Relaxed structures from a DFT study of interstitial H in amorphous Ga-Zn oxide (Ga:Zn = 1:1)

They can include metastable forms and reference structures, such as a clean host or a free molecule. Learned potentials proposed many of the starting structures, and made any amorphous part.

A periodic cell (Ga36HO90Zn36, charge -1), relaxed in HSE06:
163
Lattice="12.6973 0 0 0 12.6973 0 0 0 12.6973" pbc="T T T"
O 8.091 1.086 0.074
Zn 7.083 7.269 0.111
O 5.479 1.033 0.179
O 0.44 7.223 0.238
Zn 6.735 2.518 0.451
Zn 3.725 1.084 0.842
O 7.32 11.32 0.867
O 2.983 11.977 0.925
Ga 0.586 5.504 0.978
Zn 12.03 8.77 1.228
O 7.972 8.502 1.356
O 10.345 12.47 1.363
O 5.879 6.211 1.494
Ga 8.483 12.676 1.493
Ga 11.318 1.464 1.612
Zn 10.074 4.631 1.579
Zn 1.288 11.665 1.697
O 2.974 7.933 1.829
O 0.428 1.584 2.006
Ga 6.948 9.87 2.046
O 1.879 4.77 2.13
O 11.834 5.375 2.122
O 0.621 9.902 2.11
O 7.05 3.377 2.162
Zn 1.858 2.86 2.298
O 8.68 5.81 2.302
O 10.334 2.851 2.375
O 10.768 7.981 2.514
O 3.381 1.776 2.633
Ga 6.946 5.156 2.574
Zn 4.683 7.392 2.559
Ga 8.976 7.622 2.628
O 5.41 9.175 2.705
Ga 1.827 8.801 2.916
O 7.881 0.725 3.031
Ga 11.764 6.7 3.378
O 7.991 10.625 3.362
O 0.849 7.284 3.473
O 4.886 11.884 3.537
Ga 2.041 5.827 3.627
Ga 7.372 2.372 3.653
O 11.209 0.791 3.829
O 1.811 12.278 3.756
Ga 3.587 0.425 3.866
Zn 0.437 0.984 3.903
Zn 6.748 12.098 3.865
O 3.71 6.361 4.102
Ga 10.373 2.437 4.171
O 6.426 5.211 4.317
Zn 4.576 10.087 4.288
O 8.422 7.899 4.398
O 2.546 9.662 4.376
O 8.729 2.919 4.786
Zn 10.612 11.893 4.836
O 6.055 2.202 4.909
O 1.125 5.129 5.046
H 6.333 9.425 4.967
Ga 7.977 9.74 5.037
Ga 1.417 10.952 5.005
O 1.432 2.072 5.136
O 11.217 6.479 5.073
O 12.329 10.869 5.234
Zn 7.214 6.564 5.41
O 11.472 3.281 5.46
O 9.804 10.18 5.497
Zn 5.625 3.949 5.573
O 3.879 0.567 5.697
Ga 0.613 3.558 5.771
O 7.058 11.804 5.758
Ga 3.9 6.432 5.936
Zn 9.769 7.522 5.872
O 9.797 0.454 6.126
Zn 5.728 0.636 6.149
Zn 0.38 6.705 6.121
O 5.529 7.207 6.33
Zn 10.53 4.903 6.416
O 4.467 9.959 6.381
O 8.798 5.934 6.473
Ga 11.412 9.75 6.482
Zn 2.302 1.114 6.596
Zn 8.019 2.786 6.644
O 2.362 7.098 6.64
O 4.157 4.728 6.786
O 1.794 11.633 6.827
Zn 10.957 1.75 6.886
O 7.657 8.968 6.896
Ga 8.319 12.455 6.898
O 12.641 8.447 6.987
Ga 5.819 8.901 7.039
O 6.73 4.098 7.33
O 7.186 1.163 7.485
O 9.792 3.216 7.489
O 12.563 1.016 7.612
O 0.962 3.682 7.568
O 11.827 5.918 7.603
O 10.187 8.415 7.631
Ga 3.337 10.742 7.555
O 11.424 10.965 7.878
Ga 0.225 11.962 7.918
Zn 8.041 5.56 8.151
Ga 8.796 9.485 8.229
Zn 2.817 3.654 8.28
Ga 5.363 4.954 8.267
Ga 2.373 7.728 8.331
O 8.572 11.314 8.27
O 2.625 1.624 8.457
Ga 11.72 7.63 8.521
O 2.483 9.523 8.62
O 4.377 11.829 8.614
Zn 0.513 2.252 8.942
O 5.804 9.118 8.945
Zn 0.059 5.013 9.019
O 6.44 6.257 8.951
O 3.856 6.932 9.143
Ga 9.713 3.279 9.304
Zn 7.016 1.202 9.437
Ga 3.703 0.575 9.524
O 4.298 4.152 9.545
O 1.137 6.889 9.455
O 8.885 4.844 9.716
Zn 11.178 10.574 9.791
Zn 5.589 10.813 9.833
O 0.47 11.654 9.753
O 8.813 1.833 9.928
O 11.494 3.442 9.879
Ga 5.476 7.529 9.853
O 12.245 8.958 9.918
O 5.176 1.571 9.998
O 1.66 4.236 9.972
O 9.215 9.582 10.05
Zn 1.306 9.843 10.126
O 11.203 6.551 10.172
Zn 8.681 11.494 10.212
Zn 2.787 5.814 10.34
O 6.959 12.169 10.507
O 0.727 1.789 10.833
O 2.793 12.445 10.936
Ga 4.755 3.033 11.018
Ga 9.724 5.82 11.008
O 10.366 12.004 11.04
Zn 12.678 7.407 11.089
Ga 0.965 0.033 11.188
Zn 9.562 1.171 11.549
Ga 1.721 3.221 11.484
O 5.58 7.33 11.636
Ga 11.552 3.426 11.745
O 2.35 9.529 11.728
O 5.106 10.868 11.745
O 8.743 7.087 11.821
Zn 9.558 8.754 11.763
O 3.279 2.628 12.116
O 5.881 3.95 12.082
Ga 3.347 11.018 12.132
O 3.016 5.988 12.209
O 10.271 4.619 12.307
Ga 6.3 12.243 12.275
O 11.099 1.848 12.49
O 0.43 4.073 12.498
Zn 4.891 5.611 12.526
Zn 2.561 7.826 12.669
O 10.896 9.7 12.684
Ga 11.121 11.505 12.663
O 0.192 12.005 12.681

A periodic cell (Ga36HO90Zn36, charge -1), relaxed in r2SCAN:
163
Lattice="12.6973 0 0 0 12.6973 0 0 0 12.6973" pbc="T T T"
Zn 2.562 7.883 0.012
O 5.44 1.024 0.145
O 8.046 1.01 0.06
Zn 7.019 7.343 0.084
O 0.45 7.281 0.299
Zn 6.669 2.51 0.388
Zn 3.649 1.122 0.697
O 2.982 11.987 0.94
Ga 0.629 5.525 0.968
O 7.258 11.296 0.956
Zn 11.987 8.769 1.292
O 10.344 12.394 1.334
O 5.808 6.216 1.503
O 7.861 8.455 1.451
Ga 8.484 12.636 1.505
Ga 11.335 1.389 1.578
Zn 10.089 4.608 1.63
Zn 1.257 11.679 1.645
O 3.125 8.119 1.819
O 0.471 1.517 1.928
O 7.078 3.378 2.084
O 1.923 4.768 2.121
O 11.856 5.366 2.115
O 0.617 9.918 2.111
Zn 1.857 2.859 2.218
Ga 6.923 9.847 2.154
O 10.372 2.79 2.363
O 8.71 5.795 2.369
O 3.415 1.804 2.53
Ga 6.953 5.168 2.503
Ga 8.972 7.621 2.646
O 10.772 7.975 2.598
Zn 4.699 7.372 2.707
Ga 1.844 8.809 2.895
O 7.932 0.728 3.055
O 5.59 9.055 3.143
Ga 11.794 6.662 3.409
O 0.882 7.272 3.405
O 8.024 10.612 3.406
O 4.975 11.864 3.446
Ga 7.423 2.412 3.6
Ga 3.668 0.428 3.72
Ga 2.029 5.785 3.663
O 1.903 12.278 3.686
O 11.296 0.744 3.8
Zn 0.522 0.974 3.844
Zn 6.802 12.12 3.924
Ga 10.401 2.361 4.166
O 3.629 6.434 4.216
O 6.457 5.228 4.254
Zn 4.508 10.149 4.309
O 8.447 7.986 4.439
O 2.585 9.627 4.388
O 8.774 2.948 4.75
O 6.147 2.258 4.917
O 0.96 5.051 4.935
Zn 10.794 11.897 4.901
Ga 1.526 10.988 4.968
O 1.513 2.054 5.082
O 11.225 6.43 5.115
Ga 8.248 9.866 5.087
O 12.462 10.805 5.203
Zn 7.24 6.598 5.335
O 11.446 3.228 5.479
Zn 5.65 4.032 5.525
O 10.025 10.173 5.494
O 3.993 0.571 5.561
Ga 0.586 3.469 5.724
O 7.285 11.563 5.729
Zn 9.806 7.513 5.892
O 9.826 0.482 6.08
Ga 3.825 6.652 6.07
Zn 5.753 0.733 6.161
O 5.634 7.286 6.208
Zn 0.269 6.468 6.26
O 4.705 10.143 6.321
Zn 10.445 4.845 6.422
Zn 2.48 1.169 6.522
O 8.775 5.956 6.474
Ga 11.599 9.675 6.495
Zn 8.021 2.727 6.58
H 3.354 8.135 6.635
O 4.267 4.849 6.707
O 1.952 11.674 6.738
O 7.67 9.075 6.788
Ga 8.417 12.39 6.915
Zn 10.961 1.751 6.953
O 0.096 8.325 7.049
O 2.088 6.238 7.122
Ga 5.837 8.881 7.077
O 6.789 4.023 7.346
O 7.195 1.049 7.435
O 12.595 1.028 7.541
O 9.752 3.193 7.504
O 0.913 3.64 7.529
Ga 3.442 10.727 7.519
O 10.284 8.453 7.607
O 11.648 5.885 7.758
O 11.613 11.002 7.771
Ga 0.414 12.013 7.826
Zn 2.62 4.501 8.041
Zn 7.999 5.602 8.146
Ga 5.393 4.819 8.25
Ga 2.239 7.762 8.2
Ga 8.829 9.446 8.198
O 8.824 11.304 8.303
O 2.617 1.415 8.401
O 2.412 9.579 8.515
Ga 11.772 7.639 8.652
O 4.449 11.772 8.653
Zn 0.832 2.145 8.823
O 6.337 6.247 8.896
O 5.753 9.076 8.936
Zn 12.574 4.796 8.987
Ga 9.618 3.295 9.324
O 3.665 7.053 9.257
Zn 7.008 1.135 9.428
O 4.173 4.162 9.434
Ga 3.742 0.533 9.519
O 0.941 7.146 9.531
O 8.811 4.88 9.729
Zn 11.3 10.89 9.672
O 0.547 11.744 9.697
Ga 5.361 7.486 9.849
O 5.192 1.591 9.95
O 8.758 1.818 9.928
O 11.365 3.506 9.942
O 1.553 4.431 9.94
Zn 5.597 10.733 9.897
O 12.12 9.16 9.955
O 8.776 9.343 10.028
Zn 1.292 9.844 10.085
Zn 8.604 11.259 10.286
Zn 2.516 6.075 10.446
O 10.945 6.898 10.384
O 6.954 12.124 10.514
O 0.723 1.853 10.753
Ga 4.694 3.095 10.896
O 10.299 11.924 11.017
O 2.829 12.495 10.989
Ga 9.615 5.774 11.106
Ga 0.988 0.098 11.171
Zn 12.577 7.622 11.211
Ga 1.689 3.323 11.395
Zn 9.798 8.538 11.434
Zn 9.522 1.104 11.523
O 5.492 7.313 11.642
O 2.329 9.545 11.7
Ga 11.511 3.393 11.785
O 5.109 10.83 11.795
O 3.235 2.671 12.024
O 5.812 3.965 12.03
O 8.724 7.042 12.004
Ga 3.338 11.02 12.142
O 2.898 5.992 12.299
Ga 6.306 12.231 12.306
O 10.202 4.549 12.361
O 11.087 1.768 12.452
O 0.402 4.069 12.507
Zn 4.81 5.61 12.541
O 10.887 9.594 12.646
Ga 11.111 11.4 12.625
O 0.171 11.989 12.612

A periodic cell (Ga36HO90Zn36, charge -1), relaxed in HSE06:
163
Lattice="12.6973 0 0 0 12.6973 0 0 0 12.6973" pbc="T T T"
Zn 2.559 7.883 0.025
O 5.449 1.011 0.147
O 8.049 1.01 0.056
Zn 7.035 7.341 0.083
O 0.443 7.269 0.298
Zn 6.665 2.51 0.388
Zn 3.664 1.113 0.709
O 2.978 11.981 0.927
Ga 0.615 5.523 0.976
O 7.258 11.297 0.961
Zn 11.973 8.769 1.294
O 10.342 12.411 1.326
O 5.813 6.212 1.505
O 7.864 8.453 1.459
Ga 8.481 12.641 1.496
Ga 11.332 1.407 1.577
Zn 10.086 4.615 1.632
Zn 1.264 11.65 1.631
O 3.108 8.121 1.832
O 0.455 1.553 1.939
O 7.071 3.376 2.091
O 1.91 4.78 2.129
O 11.851 5.371 2.125
O 0.611 9.907 2.118
Zn 1.865 2.869 2.227
Ga 6.926 9.842 2.152
O 10.368 2.796 2.368
O 8.701 5.799 2.368
O 3.41 1.799 2.535
Ga 6.95 5.164 2.505
O 10.766 7.965 2.6
Zn 4.693 7.375 2.696
Ga 8.968 7.62 2.656
Ga 1.833 8.805 2.91
O 7.921 0.726 3.04
O 5.577 9.065 3.12
Ga 11.791 6.664 3.417
O 0.875 7.272 3.421
O 8.016 10.6 3.41
O 4.965 11.874 3.464
Ga 7.421 2.404 3.598
Ga 3.66 0.433 3.733
Ga 2.023 5.79 3.67
O 1.898 12.281 3.694
O 11.289 0.75 3.804
Zn 0.517 0.976 3.836
Zn 6.803 12.112 3.908
Ga 10.401 2.364 4.166
O 3.623 6.432 4.217
O 6.461 5.23 4.252
Zn 4.5 10.15 4.301
O 8.448 7.987 4.443
O 2.572 9.636 4.389
O 8.77 2.925 4.75
O 6.143 2.255 4.906
O 0.96 5.053 4.942
Zn 10.79 11.901 4.905
Ga 1.518 10.994 4.972
O 1.495 2.06 5.084
O 11.223 6.433 5.117
Ga 8.251 9.869 5.09
O 12.459 10.814 5.213
Zn 7.247 6.593 5.337
O 11.442 3.229 5.48
Zn 5.649 4.03 5.514
O 10.026 10.168 5.493
O 3.988 0.591 5.565
Ga 0.577 3.475 5.726
O 7.288 11.574 5.718
Zn 9.803 7.511 5.899
O 9.826 0.478 6.091
Ga 3.836 6.652 6.065
Zn 5.752 0.745 6.159
O 5.643 7.284 6.211
Zn 0.27 6.482 6.264
O 4.702 10.136 6.323
Zn 10.449 4.852 6.432
Zn 2.47 1.172 6.517
O 8.777 5.956 6.484
Ga 11.595 9.686 6.5
Zn 8.028 2.728 6.587
H 3.377 8.136 6.634
O 4.267 4.851 6.701
O 1.948 11.662 6.744
O 7.665 9.091 6.787
Zn 10.962 1.748 6.95
Ga 8.41 12.394 6.909
O 0.075 8.333 7.047
O 2.095 6.248 7.118
Ga 5.835 8.877 7.077
O 6.782 4.019 7.337
O 7.196 1.049 7.437
O 9.757 3.193 7.515
O 0.915 3.64 7.526
Ga 3.438 10.714 7.517
O 12.595 1.026 7.553
O 10.278 8.46 7.609
O 11.657 5.894 7.762
O 11.616 11.006 7.778
Ga 0.414 12.014 7.829
Zn 2.622 4.504 8.026
Ga 5.39 4.814 8.239
Zn 7.995 5.588 8.153
Ga 2.257 7.743 8.218
Ga 8.83 9.457 8.19
O 8.818 11.308 8.292
O 2.619 1.402 8.398
O 2.414 9.56 8.504
Ga 11.773 7.649 8.646
O 4.433 11.754 8.661
Zn 0.845 2.143 8.821
O 6.333 6.234 8.891
O 5.755 9.065 8.934
Zn 12.58 4.8 8.988
Ga 9.624 3.297 9.331
O 3.677 7.039 9.263
Zn 7.008 1.133 9.434
O 4.179 4.147 9.418
Ga 3.74 0.524 9.516
O 0.951 7.138 9.534
O 8.823 4.881 9.734
Zn 11.319 10.884 9.679
O 0.555 11.739 9.696
Ga 5.372 7.476 9.845
O 5.184 1.583 9.949
O 8.758 1.83 9.937
O 1.56 4.417 9.938
Zn 5.597 10.726 9.895
O 11.366 3.518 9.95
O 12.131 9.151 9.954
O 8.788 9.358 10.017
Zn 1.303 9.837 10.077
Zn 8.614 11.271 10.271
Zn 2.525 6.055 10.447
O 10.947 6.901 10.378
O 6.957 12.116 10.518
O 0.724 1.846 10.754
Ga 4.685 3.088 10.887
O 10.306 11.925 11.017
O 2.825 12.488 10.982
Ga 9.622 5.782 11.104
Ga 0.99 0.093 11.168
Zn 12.582 7.603 11.202
Ga 1.684 3.313 11.393
Zn 9.801 8.546 11.422
Zn 9.527 1.109 11.527
O 5.52 7.306 11.631
O 2.333 9.546 11.7
Ga 11.512 3.408 11.788
O 5.108 10.829 11.793
O 3.229 2.667 12.014
O 5.804 3.951 12.018
O 8.735 7.05 11.994
Ga 3.341 11.019 12.132
O 2.919 6.006 12.292
Ga 6.307 12.22 12.304
O 10.212 4.567 12.362
O 11.083 1.79 12.457
O 0.406 4.08 12.499
Zn 4.826 5.613 12.536
O 10.889 9.607 12.645
Ga 11.11 11.409 12.627
O 0.167 11.999 12.611

A periodic cell (Ga36HO90Zn36, charge -1), relaxed in r2SCAN:
163
Lattice="12.6973 0 0 0 12.6973 0 0 0 12.6973" pbc="T T T"
O 7.954 1.001 0.092
Zn 7.071 7.371 0.087
O 0.429 7.218 0.207
O 5.336 0.808 0.563
Zn 6.488 2.379 0.642
Ga 0.581 5.485 0.927
O 7.275 11.285 1.033
O 3.039 11.504 1.114
Zn 11.927 8.65 1.162
O 10.345 12.448 1.336
Ga 11.401 1.448 1.481
Zn 2.21 2.83 1.477
O 5.843 6.243 1.547
O 7.838 8.448 1.52
Ga 8.484 12.669 1.534
Zn 10.063 4.586 1.564
Zn 1.202 11.515 1.644
O 0.506 1.74 1.731
O 3.061 8.053 1.795
Zn 4.066 0.214 1.912
O 1.928 4.756 1.994
O 11.828 5.327 2.082
O 0.487 9.762 2.072
O 7.011 3.331 2.238
Ga 6.902 9.845 2.193
O 10.347 2.779 2.263
O 8.678 5.723 2.352
O 10.74 7.923 2.546
Ga 6.917 5.137 2.562
Ga 8.962 7.528 2.625
O 3.279 1.797 2.67
Zn 4.671 7.396 2.664
Ga 1.776 8.755 2.86
O 7.932 0.711 3.104
O 5.468 9.135 3.084
Ga 11.785 6.636 3.354
O 0.879 7.187 3.397
O 1.502 12.157 3.493
Zn 0.729 1.175 3.576
Ga 2.066 5.706 3.562
O 7.884 10.586 3.564
O 4.858 11.986 3.629
Ga 7.584 2.421 3.718
O 11.42 0.844 3.792
Zn 6.801 12.156 4.035
Ga 10.548 2.465 4.074
O 3.683 6.357 4.125
O 6.398 5.209 4.317
Zn 4.342 10.13 4.272
H 4.444 12.562 4.344
Ga 3.54 2.374 4.393
O 8.464 7.846 4.442
O 2.434 9.63 4.371
O 8.966 3.069 4.732
Ga 1.41 11.056 4.894
Zn 10.803 12.025 4.87
Zn 5.162 3.923 5.04
O 1.167 5.103 5.04
Ga 8.327 9.646 5.038
O 1.665 2.088 5.075
O 11.258 6.374 5.064
O 6.457 2.34 5.174
O 10.046 10.194 5.346
O 11.576 3.255 5.45
Zn 7.187 6.502 5.45
O 4.032 0.846 5.54
Ga 0.689 3.511 5.73
O 12.447 11.106 5.651
Zn 9.853 7.377 5.917
O 6.927 11.869 5.893
Ga 3.866 6.415 5.977
O 9.749 0.427 6.096
Zn 0.355 6.645 6.128
O 5.494 7.297 6.208
Zn 5.771 0.795 6.309
O 4.52 10.035 6.293
Zn 10.487 4.793 6.403
O 8.749 5.9 6.494
Zn 2.44 1.002 6.621
Zn 7.898 2.869 6.58
Ga 11.384 9.731 6.577
O 2.309 7.055 6.678
O 7.578 9.12 6.699
O 1.975 11.732 6.722
Zn 10.914 1.749 6.83
O 4.188 4.777 6.931
O 12.594 8.404 6.99
Ga 5.762 8.908 7.047
Ga 8.284 12.482 6.971
O 12.599 1.011 7.395
O 9.759 3.188 7.449
O 1.005 3.632 7.528
Ga 3.391 10.761 7.535
O 7.199 1.172 7.631
O 11.695 5.891 7.644
O 10.114 8.433 7.599
Ga 0.193 11.916 7.595
O 6.914 3.994 7.782
O 11.336 11.006 7.916
Zn 2.883 3.717 8.22
Zn 8.034 5.614 8.222
Ga 8.677 9.442 8.213
Ga 5.452 4.869 8.343
Ga 2.244 7.755 8.347
O 8.583 11.276 8.287
O 2.71 1.652 8.456
O 2.403 9.573 8.499
Ga 11.72 7.627 8.578
O 4.389 11.861 8.636
Zn 0.599 2.116 8.79
Zn 0.07 4.921 8.887
O 6.361 6.4 8.853
O 5.75 9.179 8.9
Ga 9.663 3.318 9.267
O 0.856 6.976 9.34
O 3.716 7.099 9.27
Zn 6.985 1.298 9.548
Ga 3.701 0.574 9.609
O 0.532 11.778 9.577
O 4.314 4.212 9.678
O 8.908 4.911 9.745
O 11.466 3.509 9.815
Zn 5.643 10.868 9.848
Zn 11.343 10.854 9.807
O 1.691 4.359 9.863
Ga 5.415 7.599 9.865
O 12.212 9.129 9.937
O 8.784 1.906 9.985
O 8.676 9.354 10.043
Zn 1.313 9.95 10.064
O 5.129 1.566 10.232
O 10.926 6.96 10.329
Zn 8.593 11.306 10.26
Zn 2.953 5.753 10.384
O 6.965 12.217 10.575
O 0.731 1.802 10.692
O 10.27 11.93 11.043
O 2.787 12.44 11.026
Ga 0.95 0.047 11.135
Ga 9.652 5.818 11.116
Zn 12.67 7.531 11.087
Ga 4.641 3.069 11.177
Ga 1.623 3.296 11.332
Zn 9.805 8.563 11.366
Zn 9.448 1.131 11.566
O 5.563 7.327 11.643
O 2.361 9.497 11.617
Ga 11.481 3.39 11.671
O 5.142 10.838 11.748
O 8.804 7.067 12.081
Ga 3.372 10.954 12.137
O 3.091 2.845 12.242
O 3.002 6.012 12.244
O 5.789 3.899 12.286
O 10.21 4.542 12.311
O 11.082 1.765 12.357
O 0.345 4.127 12.368
Ga 6.298 12.238 12.364
Zn 4.859 5.635 12.63
O 10.833 9.611 12.617
O 0.167 11.944 12.598
Zn 2.556 7.852 12.653
Ga 11.08 11.408 12.654

A periodic cell (Ga36HO90Zn36, charge -1), relaxed in HSE06:
163
Lattice="12.6973 0 0 0 12.6973 0 0 0 12.6973" pbc="T T T"
O 7.956 0.995 0.094
Zn 7.08 7.375 0.088
O 0.428 7.212 0.205
O 5.349 0.802 0.567
Zn 6.492 2.381 0.641
Ga 0.577 5.487 0.93
O 7.276 11.283 1.045
O 3.033 11.518 1.102
Zn 11.921 8.654 1.166
O 10.341 12.459 1.327
Ga 11.396 1.459 1.479
Zn 2.203 2.837 1.475
O 5.849 6.242 1.543
O 7.843 8.448 1.53
Ga 8.481 12.671 1.533
Zn 10.068 4.59 1.57
Zn 1.205 11.497 1.644
O 0.492 1.754 1.735
O 3.055 8.051 1.808
Zn 4.068 0.219 1.909
O 1.922 4.766 1.998
O 11.831 5.335 2.086
O 0.492 9.748 2.078
O 7.015 3.332 2.244
Ga 6.907 9.84 2.2
O 10.354 2.784 2.272
O 8.675 5.727 2.346
O 10.741 7.914 2.55
Ga 6.921 5.137 2.555
Ga 8.966 7.525 2.628
O 3.263 1.794 2.664
Zn 4.67 7.392 2.663
Ga 1.773 8.745 2.874
O 7.928 0.712 3.098
O 5.465 9.139 3.073
Ga 11.789 6.636 3.361
O 0.879 7.182 3.414
O 1.479 12.144 3.496
Zn 0.722 1.166 3.57
Ga 2.065 5.701 3.57
O 7.875 10.572 3.581
O 4.859 11.99 3.631
Ga 7.59 2.419 3.719
O 11.414 0.842 3.795
Zn 6.805 12.152 4.033
Ga 10.551 2.459 4.077
O 3.678 6.352 4.133
O 6.397 5.223 4.302
Zn 4.345 10.132 4.271
H 4.452 12.565 4.343
Ga 3.528 2.37 4.384
O 8.472 7.837 4.444
O 2.433 9.636 4.37
O 8.971 3.054 4.733
Ga 1.405 11.051 4.897
Zn 10.806 12.021 4.879
Zn 5.161 3.93 5.015
O 1.162 5.091 5.037
Ga 8.349 9.628 5.035
O 1.657 2.086 5.072
O 11.259 6.369 5.062
O 6.464 2.356 5.169
O 10.062 10.175 5.341
O 4.033 0.855 5.529
O 11.576 3.246 5.454
Zn 7.189 6.497 5.45
Ga 0.686 3.504 5.731
O 12.452 11.101 5.662
Zn 9.856 7.36 5.927
O 6.916 11.904 5.892
Ga 3.87 6.42 5.981
O 9.749 0.419 6.102
Zn 0.355 6.639 6.13
O 5.495 7.303 6.211
Zn 5.775 0.821 6.3
O 4.523 10.031 6.3
Zn 10.486 4.786 6.411
O 8.744 5.896 6.504
Zn 2.446 0.99 6.607
Zn 7.894 2.876 6.588
Ga 11.391 9.726 6.581
O 2.314 7.054 6.678
O 7.583 9.138 6.695
O 1.976 11.724 6.722
Zn 10.909 1.744 6.833
O 4.184 4.788 6.936
O 12.591 8.398 6.993
Ga 5.77 8.911 7.049
Ga 8.275 12.494 6.967
O 12.592 0.998 7.404
O 9.762 3.186 7.465
O 1.004 3.623 7.525
Ga 3.389 10.751 7.535
O 7.203 1.182 7.638
O 11.697 5.893 7.643
O 10.12 8.435 7.594
Ga 0.193 11.91 7.594
O 6.904 3.996 7.79
O 11.343 10.996 7.918
Zn 2.882 3.722 8.216
Zn 8.022 5.607 8.234
Ga 8.696 9.458 8.2
Ga 5.444 4.87 8.342
Ga 2.243 7.75 8.345
O 8.585 11.287 8.274
O 2.72 1.646 8.445
O 2.401 9.564 8.491
Ga 11.73 7.625 8.579
O 4.372 11.849 8.646
Zn 0.638 2.093 8.777
O 6.347 6.398 8.848
Zn 0.057 4.904 8.887
O 5.749 9.174 8.899
Ga 9.658 3.324 9.278
O 0.859 6.973 9.338
O 3.71 7.102 9.273
Ga 3.699 0.57 9.608
Zn 6.984 1.3 9.554
O 0.536 11.773 9.576
O 4.311 4.21 9.675
O 11.453 3.527 9.833
O 8.909 4.915 9.753
Zn 11.357 10.852 9.807
O 1.689 4.351 9.858
Ga 5.41 7.596 9.859
O 12.218 9.122 9.939
Zn 5.636 10.864 9.854
O 8.779 1.922 10.002
O 8.703 9.373 10.024
Zn 1.32 9.944 10.06
O 5.117 1.569 10.227
Zn 8.597 11.318 10.244
O 10.928 6.959 10.324
Zn 2.946 5.75 10.38
O 6.963 12.212 10.582
O 0.729 1.795 10.684
O 10.273 11.93 11.043
O 2.78 12.44 11.02
Ga 0.947 0.044 11.132
Ga 9.653 5.826 11.115
Zn 12.668 7.519 11.082
Ga 4.628 3.068 11.171
Ga 1.608 3.291 11.323
Zn 9.809 8.57 11.357
Zn 9.452 1.132 11.572
O 5.582 7.328 11.63
O 2.367 9.503 11.62
Ga 11.473 3.408 11.68
O 5.137 10.845 11.753
O 8.804 7.08 12.064
Ga 3.369 10.961 12.134
O 3.078 2.849 12.227
O 3.017 6.024 12.234
O 5.779 3.887 12.277
O 10.212 4.562 12.317
O 11.076 1.787 12.363
O 0.345 4.133 12.365
Ga 6.302 12.232 12.37
Zn 4.874 5.64 12.618
O 10.837 9.62 12.617
O 0.16 11.95 12.594
Zn 2.558 7.855 12.666
Ga 11.077 11.415 12.653
